Relaxed structures: Fm-3m TiC(100) on P21/m MoTe2(001)

12 cells of TiC(100) on 5 of MoTe2(001), with [01-2] along [120]; the film is strained by +1.4% and −2.8% in the plane and +0.5% along its normal. The learned potential PET-MAD placed the film on the substrate, for up to three pairs of terminations. DFT then relaxed up to 6 Å on each side of the interface, with the rest of the substrate held and the rest of the film rigid, and the same atoms of each slab alone.

The interface (72 C, 20 Mo, 40 Te and 72 Ti atoms), relaxed in r2SCAN+rVV10:
204
Lattice="-6.9945 6.3308 0 -10.4918 -6.3308 0 0 0 38.4" pbc="T T F"
Te -13.11 -1.289 6.904
Te -9.613 -1.289 6.904
Te -6.115 -1.29 6.904
Te -2.618 -1.29 6.904
Te -6.115 5.041 6.904
Te -11.364 -4.434 7.475
Te -7.867 -4.434 7.475
Te -11.364 1.897 7.475
Te -7.867 1.897 7.475
Te -4.369 1.897 7.475
Mo -14.86 -1.955 8.855
Mo -11.363 -1.955 8.855
Mo -7.865 -1.955 8.855
Mo -4.368 -1.955 8.855
Mo -7.865 4.376 8.855
Mo -16.613 0.332 9.055
Mo -13.115 0.332 9.055
Mo -9.618 0.332 9.055
Mo -6.121 0.332 9.055
Mo -2.623 0.332 9.055
Te -13.113 -3.527 10.404
Te -9.616 -3.527 10.404
Te -6.119 -3.527 10.404
Te -9.616 2.803 10.404
Te -6.119 2.803 10.404
Te -14.863 -0.332 11.004
Te -11.366 -0.332 11.004
Te -7.869 -0.332 11.004
Te -4.372 -0.332 11.004
Te -0.874 -0.332 11.004
Te -7.844 -2.951 13.949
Te -11.332 -2.921 13.939
Te -7.845 3.403 13.946
Te -4.332 3.385 13.944
Te -11.318 3.404 13.954
Te -16.577 0.199 14.515
Te -13.096 0.197 14.547
Te -9.585 0.198 14.516
Te -6.091 0.193 14.518
Te -2.596 0.181 14.542
Mo -13.066 -2.282 15.899
Mo -9.581 -2.262 15.897
Mo -6.086 -2.277 15.884
Mo -9.56 4.05 15.927
Mo -6.082 4.066 15.88
Mo -11.326 -4.591 16.055
Mo -7.887 -4.577 16.096
Mo -11.33 1.742 16.071
Mo -7.842 1.739 16.061
Mo -4.369 1.748 16.083
Te -4.363 -0.721 17.447
Te -14.828 -0.75 17.456
Te -11.353 -0.699 17.461
Te -7.819 -0.74 17.47
Te -7.828 5.618 17.482
Te -13.076 -3.986 17.978
Te -9.629 -3.899 18.015
Te -9.575 2.315 18.006
Te -13.086 2.404 17.976
Te -6.113 2.447 17.987
C -10.807 -4.927 20.783
C -8.168 -3.33 20.784
Ti -10.208 -2.816 20.846
C -12.252 -2.271 20.763
Ti -14.304 -1.732 20.834
C -5.551 -1.744 20.771
Ti -7.598 -1.209 20.802
C -9.634 -0.697 20.754
Ti -11.671 -0.187 20.815
C -2.933 -0.171 20.766
C -13.718 0.356 20.767
C -7.017 0.881 20.765
Ti -9.065 1.425 20.844
C -11.1 1.941 20.786
Ti -2.357 1.947 20.841
Ti -13.13 2.469 20.842
C -4.387 2.469 20.781
Ti -6.42 2.989 20.837
C -8.464 3.538 20.772
C -5.844 5.112 20.764
Ti -7.884 5.634 20.8
Ti -4.969 0.341 20.852
Ti -15.758 0.882 20.871
Ti -10.509 4.063 20.865
C -10.216 -2.803 22.936
C -14.296 -1.748 22.932
C -7.594 -1.219 22.93
C -11.673 -0.168 22.93
C -4.972 0.361 22.935
C -15.754 0.888 22.94
C -9.052 1.416 22.938
C -2.348 1.944 22.948
C -6.428 3 22.944
C -10.507 4.056 22.938
C -7.885 5.637 22.934
Ti -10.806 -4.918 22.966
Ti -8.171 -3.324 22.966
Ti -12.256 -2.275 22.963
Ti -5.559 -1.749 22.967
Ti -9.632 -0.693 22.96
Ti -2.925 -0.163 22.968
Ti -13.709 0.361 22.967
Ti -7.013 0.887 22.963
Ti -11.095 1.94 22.965
C -13.131 2.473 22.953
Ti -4.387 2.474 22.964
Ti -8.462 3.531 22.965
Ti -5.849 5.107 22.965
C -10.798 -4.912 25.111
C -8.176 -3.329 25.11
Ti -10.214 -2.803 25.121
C -12.255 -2.274 25.108
Ti -14.296 -1.745 25.119
C -5.552 -1.746 25.109
Ti -7.593 -1.217 25.118
C -9.633 -0.692 25.106
Ti -11.671 -0.166 25.119
C -2.93 -0.164 25.109
C -13.713 0.362 25.109
Ti -4.97 0.363 25.121
Ti -15.753 0.891 25.122
C -7.01 0.891 25.109
Ti -9.051 1.42 25.121
C -11.089 1.946 25.111
Ti -2.348 1.948 25.121
Ti -13.129 2.473 25.121
C -4.387 2.474 25.11
Ti -6.426 2.999 25.121
C -8.467 3.528 25.109
Ti -10.507 4.057 25.122
C -5.843 5.112 25.109
Ti -7.883 5.639 25.119
Ti -10.798 -4.91 27.28
Ti -8.175 -3.328 27.28
C -10.214 -2.801 27.289
Ti -12.255 -2.272 27.28
C -14.294 -1.746 27.289
Ti -5.552 -1.745 27.28
C -7.591 -1.218 27.289
Ti -9.632 -0.69 27.28
C -11.671 -0.163 27.289
Ti -2.929 -0.162 27.28
Ti -13.712 0.365 27.28
C -4.968 0.364 27.289
C -15.752 0.892 27.289
Ti -7.009 0.893 27.28
C -9.048 1.419 27.289
Ti -11.089 1.948 27.28
C -2.345 1.947 27.289
C -13.129 2.474 27.289
Ti -4.386 2.476 27.28
C -6.426 3.002 27.289
Ti -8.466 3.531 27.28
C -10.506 4.057 27.289
Ti -5.843 5.114 27.28
C -7.883 5.64 27.289
C -10.798 -4.912 29.45
C -8.175 -3.329 29.45
Ti -10.216 -2.8 29.431
C -12.256 -2.274 29.45
Ti -14.296 -1.744 29.431
C -5.553 -1.747 29.45
Ti -7.593 -1.217 29.431
C -9.633 -0.692 29.45
Ti -11.673 -0.162 29.431
C -2.93 -0.164 29.45
C -13.713 0.363 29.45
Ti -4.97 0.366 29.431
Ti -15.753 0.893 29.431
C -7.01 0.891 29.45
Ti -9.05 1.421 29.431
C -11.09 1.946 29.45
Ti -2.347 1.948 29.431
Ti -13.13 2.476 29.431
C -4.387 2.474 29.45
Ti -6.427 3.004 29.431
C -8.467 3.529 29.45
Ti -10.507 4.059 29.431
C -5.844 5.112 29.45
Ti -7.884 5.641 29.431
Ti -10.798 -4.912 31.529
Ti -8.175 -3.329 31.529
Ti -12.255 -2.274 31.529
Ti -5.552 -1.746 31.529
Ti -9.633 -0.691 31.529
Ti -2.929 -0.164 31.529
Ti -13.713 0.364 31.529
Ti -7.01 0.891 31.529
Ti -11.09 1.946 31.529
Ti -4.387 2.474 31.529
Ti -8.467 3.529 31.529
Ti -5.844 5.112 31.529
C -10.215 -2.801 31.633
C -14.295 -1.746 31.633
C -7.592 -1.218 31.633
C -11.672 -0.163 31.633
C -4.969 0.365 31.633
C -15.753 0.892 31.633
C -9.05 1.42 31.633
C -2.346 1.947 31.633
C -13.13 2.475 31.633
C -6.427 3.002 31.633
C -10.507 4.057 31.633
C -7.884 5.64 31.633

The strained slab of Fm-3m TiC(100) alone (72 C and 72 Ti atoms), relaxed in r2SCAN+rVV10:
144
Lattice="-6.9945 6.3308 0 -10.4918 -6.3308 0 0 0 24" pbc="T T F"
C -10.761 -4.864 6.552
C -8.138 -3.281 6.551
C -12.218 -2.226 6.552
C -5.515 -1.699 6.551
C -9.595 -0.644 6.551
C -2.892 -0.116 6.552
C -13.675 0.411 6.552
C -6.972 0.939 6.552
C -11.052 1.995 6.552
C -4.349 2.522 6.552
C -8.429 3.577 6.551
C -5.806 5.16 6.552
Ti -10.178 -2.755 6.655
Ti -14.258 -1.7 6.655
Ti -7.555 -1.172 6.655
Ti -11.635 -0.117 6.655
Ti -4.932 0.411 6.655
Ti -15.715 0.938 6.655
Ti -9.012 1.466 6.655
Ti -2.309 1.993 6.655
Ti -13.092 2.521 6.655
Ti -6.389 3.048 6.655
Ti -10.47 4.104 6.655
Ti -7.846 5.686 6.655
C -10.178 -2.754 8.738
C -14.258 -1.699 8.738
C -7.555 -1.172 8.738
C -11.635 -0.116 8.738
C -4.932 0.411 8.738
C -15.715 0.939 8.738
C -9.012 1.466 8.738
C -2.309 1.994 8.738
C -13.092 2.521 8.738
C -6.389 3.049 8.738
C -10.469 4.104 8.738
C -7.846 5.687 8.738
Ti -10.761 -4.864 8.77
Ti -8.138 -3.282 8.77
Ti -12.218 -2.227 8.77
Ti -5.515 -1.699 8.77
Ti -9.595 -0.644 8.77
Ti -2.892 -0.116 8.77
Ti -13.675 0.411 8.77
Ti -6.972 0.939 8.77
Ti -11.052 1.994 8.77
Ti -4.349 2.522 8.77
Ti -8.429 3.577 8.77
Ti -5.806 5.159 8.77
C -10.76 -4.864 10.906
C -8.137 -3.282 10.906
Ti -10.177 -2.754 10.923
C -12.217 -2.227 10.906
Ti -14.258 -1.699 10.923
C -5.514 -1.699 10.906
Ti -7.554 -1.171 10.923
C -9.594 -0.644 10.906
Ti -11.635 -0.116 10.923
C -2.891 -0.117 10.906
C -13.675 0.411 10.906
Ti -4.931 0.411 10.923
Ti -15.715 0.939 10.923
C -6.972 0.939 10.906
Ti -9.012 1.466 10.923
C -11.052 1.994 10.906
Ti -2.309 1.994 10.923
Ti -13.092 2.521 10.923
C -4.349 2.521 10.906
Ti -6.389 3.049 10.923
C -8.429 3.576 10.906
Ti -10.469 4.104 10.923
C -5.806 5.159 10.906
Ti -7.846 5.687 10.923
Ti -10.76 -4.864 13.082
Ti -8.137 -3.281 13.082
C -10.177 -2.755 13.09
Ti -12.217 -2.226 13.082
C -14.257 -1.7 13.09
Ti -5.514 -1.698 13.082
C -7.554 -1.172 13.09
Ti -9.594 -0.643 13.082
C -11.634 -0.117 13.09
Ti -2.891 -0.116 13.082
Ti -13.675 0.412 13.082
C -4.931 0.411 13.09
C -15.714 0.938 13.09
Ti -6.972 0.939 13.082
C -9.011 1.466 13.09
Ti -11.052 1.994 13.082
C -2.308 1.993 13.09
C -13.091 2.521 13.09
Ti -4.349 2.522 13.082
C -6.388 3.048 13.09
Ti -8.429 3.577 13.082
C -10.468 4.104 13.09
Ti -5.806 5.16 13.082
C -7.845 5.686 13.09
Ti -10.178 -2.753 15.233
Ti -14.258 -1.698 15.233
Ti -7.555 -1.171 15.233
Ti -11.636 -0.115 15.233
Ti -4.932 0.412 15.233
Ti -15.716 0.94 15.233
Ti -9.013 1.467 15.233
Ti -2.309 1.995 15.233
Ti -13.093 2.522 15.233
Ti -6.39 3.05 15.233
Ti -10.47 4.105 15.233
Ti -7.847 5.688 15.233
C -10.761 -4.866 15.251
C -8.138 -3.283 15.251
C -12.218 -2.228 15.251
C -5.515 -1.7 15.251
C -9.595 -0.645 15.251
C -2.892 -0.118 15.251
C -13.675 0.41 15.251
C -6.972 0.937 15.251
C -11.052 1.993 15.251
C -4.349 2.52 15.251
C -8.429 3.575 15.251
C -5.806 5.158 15.251
Ti -10.761 -4.865 17.331
Ti -8.138 -3.283 17.331
Ti -12.218 -2.228 17.331
Ti -5.515 -1.7 17.331
Ti -9.595 -0.645 17.331
Ti -2.892 -0.117 17.331
Ti -13.675 0.41 17.331
Ti -6.972 0.938 17.331
Ti -11.052 1.993 17.331
Ti -4.349 2.521 17.331
Ti -8.429 3.576 17.331
Ti -5.806 5.158 17.331
C -10.178 -2.754 17.434
C -14.258 -1.699 17.434
C -7.555 -1.172 17.434
C -11.635 -0.117 17.434
C -4.932 0.411 17.434
C -15.715 0.938 17.434
C -9.012 1.466 17.434
C -2.309 1.994 17.434
C -13.092 2.521 17.434
C -6.389 3.049 17.434
C -10.469 4.104 17.434
C -7.846 5.686 17.434

The interface (72 C, 20 Mo, 40 Te and 72 Ti atoms), relaxed in r2SCAN+rVV10:
204
Lattice="-6.9945 6.3308 0 -10.4918 -6.3308 0 0 0 38.4" pbc="T T F"
Te -11.366 -2.703 6.897
Te -7.869 -2.703 6.897
Te -11.366 3.628 6.897
Te -7.869 3.628 6.897
Te -4.371 3.628 6.897
Te -16.612 0.441 7.47
Te -13.115 0.441 7.47
Te -9.618 0.441 7.47
Te -6.12 0.441 7.47
Te -2.623 0.441 7.47
Mo -13.113 -2.034 8.846
Mo -9.616 -2.034 8.846
Mo -6.119 -2.034 8.846
Mo -9.616 4.297 8.846
Mo -6.119 4.297 8.846
Mo -11.368 -4.321 9.049
Mo -7.871 -4.321 9.049
Mo -11.368 2.01 9.049
Mo -7.871 2.01 9.049
Mo -4.374 2.01 9.049
Te -14.87 -0.468 10.396
Te -11.373 -0.468 10.396
Te -7.876 -0.468 10.396
Te -4.378 -0.468 10.396
Te -0.881 -0.468 10.396
Te -13.115 -3.659 10.999
Te -9.617 -3.659 10.999
Te -6.12 -3.659 10.999
Te -9.617 2.672 10.999
Te -6.12 2.672 10.999
Te -13.131 -1.04 13.942
Te -9.66 -1.042 13.947
Te -6.139 -1.021 13.946
Te -2.648 -1.047 13.931
Te -6.155 5.304 13.94
Te -7.893 -4.159 14.515
Te -11.386 -4.147 14.535
Te -11.392 2.164 14.51
Te -7.881 2.166 14.542
Te -4.399 2.163 14.511
Mo -14.894 -1.703 15.876
Mo -11.415 -1.686 15.922
Mo -7.901 -1.69 15.881
Mo -4.395 -1.706 15.89
Mo -7.916 4.643 15.897
Mo -2.652 0.622 16.049
Mo -9.618 -5.716 16.076
Mo -13.135 0.621 16.057
Mo -9.645 0.62 16.064
Mo -6.094 0.607 16.093
Te -9.619 -3.251 17.445
Te -6.146 3.111 17.448
Te -13.15 -3.254 17.476
Te -6.164 -3.225 17.462
Te -9.624 3.06 17.46
Te -14.867 -0.082 17.98
Te -4.351 -0.075 18.007
Te -11.4 0.047 18.002
Te -7.891 -0.037 17.972
Te -0.907 0.022 17.976
Ti -9.04 -4.255 20.844
C -11.076 -3.743 20.761
Ti -13.119 -3.219 20.796
Ti -6.41 -2.707 20.8
C -8.458 -2.17 20.767
C -12.54 -1.121 20.769
Ti -3.801 -1.097 20.84
Ti -14.583 -0.573 20.834
C -5.84 -0.583 20.78
C -16.616 -0.053 20.776
Ti -7.872 -0.053 20.838
C -9.903 0.476 20.782
Ti -1.159 0.468 20.836
Ti -11.938 0.992 20.841
C -3.202 1.013 20.777
C -13.986 1.535 20.76
C -7.285 2.06 20.764
Ti -9.332 2.603 20.809
C -11.369 3.113 20.75
C -4.668 3.635 20.762
Ti -6.7 4.148 20.834
C -8.75 4.687 20.76
Ti -10.495 -1.645 20.862
Ti -5.246 1.536 20.868
C -9.037 -4.274 22.93
C -13.118 -3.22 22.93
C -6.414 -2.695 22.926
C -10.496 -1.639 22.934
C -3.793 -1.11 22.933
C -14.575 -0.583 22.941
C -7.872 -0.056 22.949
C -1.169 0.472 22.943
C -11.951 1.001 22.934
C -5.249 1.529 22.936
C -9.33 2.585 22.927
C -6.707 4.165 22.929
Ti -11.083 -3.751 22.963
Ti -8.45 -2.164 22.963
Ti -12.541 -1.114 22.962
Ti -5.837 -0.589 22.963
Ti -16.616 -0.056 22.96
Ti -9.908 0.478 22.962
Ti -3.203 1.005 22.963
Ti -13.99 1.53 22.959
Ti -7.294 2.056 22.964
Ti -11.37 3.111 22.956
Ti -4.662 3.641 22.962
Ti -8.748 4.693 22.959
Ti -9.039 -4.276 25.117
C -11.079 -3.749 25.105
Ti -13.119 -3.221 25.115
Ti -6.415 -2.696 25.115
C -8.456 -2.168 25.105
Ti -10.496 -1.639 25.118
C -12.536 -1.111 25.105
Ti -3.794 -1.11 25.117
Ti -14.577 -0.582 25.117
C -5.832 -0.584 25.107
C -16.616 -0.056 25.107
Ti -7.873 -0.056 25.117
C -9.914 0.471 25.107
Ti -1.169 0.47 25.118
Ti -11.952 0.998 25.117
C -3.211 0.999 25.107
C -13.993 1.527 25.104
Ti -5.249 1.527 25.119
C -7.29 2.055 25.105
Ti -9.332 2.584 25.115
C -11.37 3.109 25.102
C -4.668 3.636 25.105
Ti -6.707 4.163 25.116
C -8.748 4.691 25.104
C -9.039 -4.279 27.285
Ti -11.08 -3.75 27.277
C -13.119 -3.223 27.285
C -6.416 -2.696 27.285
Ti -8.457 -2.167 27.277
C -10.496 -1.641 27.285
Ti -12.537 -1.112 27.277
C -3.793 -1.113 27.285
C -14.576 -0.586 27.285
Ti -5.834 -0.584 27.277
Ti -16.617 -0.057 27.277
C -7.873 -0.058 27.285
Ti -9.914 0.471 27.277
C -1.17 0.47 27.285
C -11.954 0.997 27.285
Ti -3.211 0.998 27.277
Ti -13.994 1.526 27.277
C -5.25 1.525 27.285
Ti -7.291 2.053 27.277
C -9.331 2.58 27.285
Ti -11.371 3.109 27.277
Ti -4.668 3.636 27.277
C -6.708 4.162 27.285
Ti -8.749 4.691 27.277
Ti -9.041 -4.277 29.428
C -11.081 -3.752 29.446
Ti -13.121 -3.222 29.428
Ti -6.418 -2.694 29.428
C -8.458 -2.169 29.446
Ti -10.498 -1.639 29.428
C -12.538 -1.114 29.446
Ti -3.795 -1.112 29.428
Ti -14.578 -0.584 29.428
C -5.835 -0.586 29.446
C -16.618 -0.059 29.446
Ti -7.875 -0.056 29.428
C -9.915 0.469 29.446
Ti -1.172 0.471 29.428
Ti -11.955 0.999 29.428
C -3.212 0.996 29.446
C -13.995 1.524 29.446
Ti -5.252 1.526 29.428
C -7.292 2.052 29.446
Ti -9.332 2.581 29.428
C -11.372 3.107 29.446
C -4.669 3.634 29.446
Ti -6.709 4.164 29.428
C -8.749 4.689 29.446
Ti -11.081 -3.751 31.526
Ti -8.458 -2.169 31.526
Ti -12.538 -1.113 31.526
Ti -5.835 -0.586 31.526
Ti -16.618 -0.058 31.526
Ti -9.915 0.469 31.526
Ti -3.212 0.997 31.526
Ti -13.995 1.524 31.526
Ti -7.292 2.052 31.526
Ti -11.372 3.107 31.526
Ti -4.669 3.635 31.526
Ti -8.749 4.69 31.526
C -9.04 -4.278 31.629
C -13.12 -3.223 31.629
C -6.417 -2.696 31.629
C -10.498 -1.64 31.629
C -3.795 -1.113 31.629
C -14.578 -0.585 31.629
C -7.875 -0.058 31.629
C -1.171 0.47 31.629
C -11.955 0.997 31.629
C -5.252 1.525 31.629
C -9.332 2.58 31.629
C -6.709 4.163 31.629
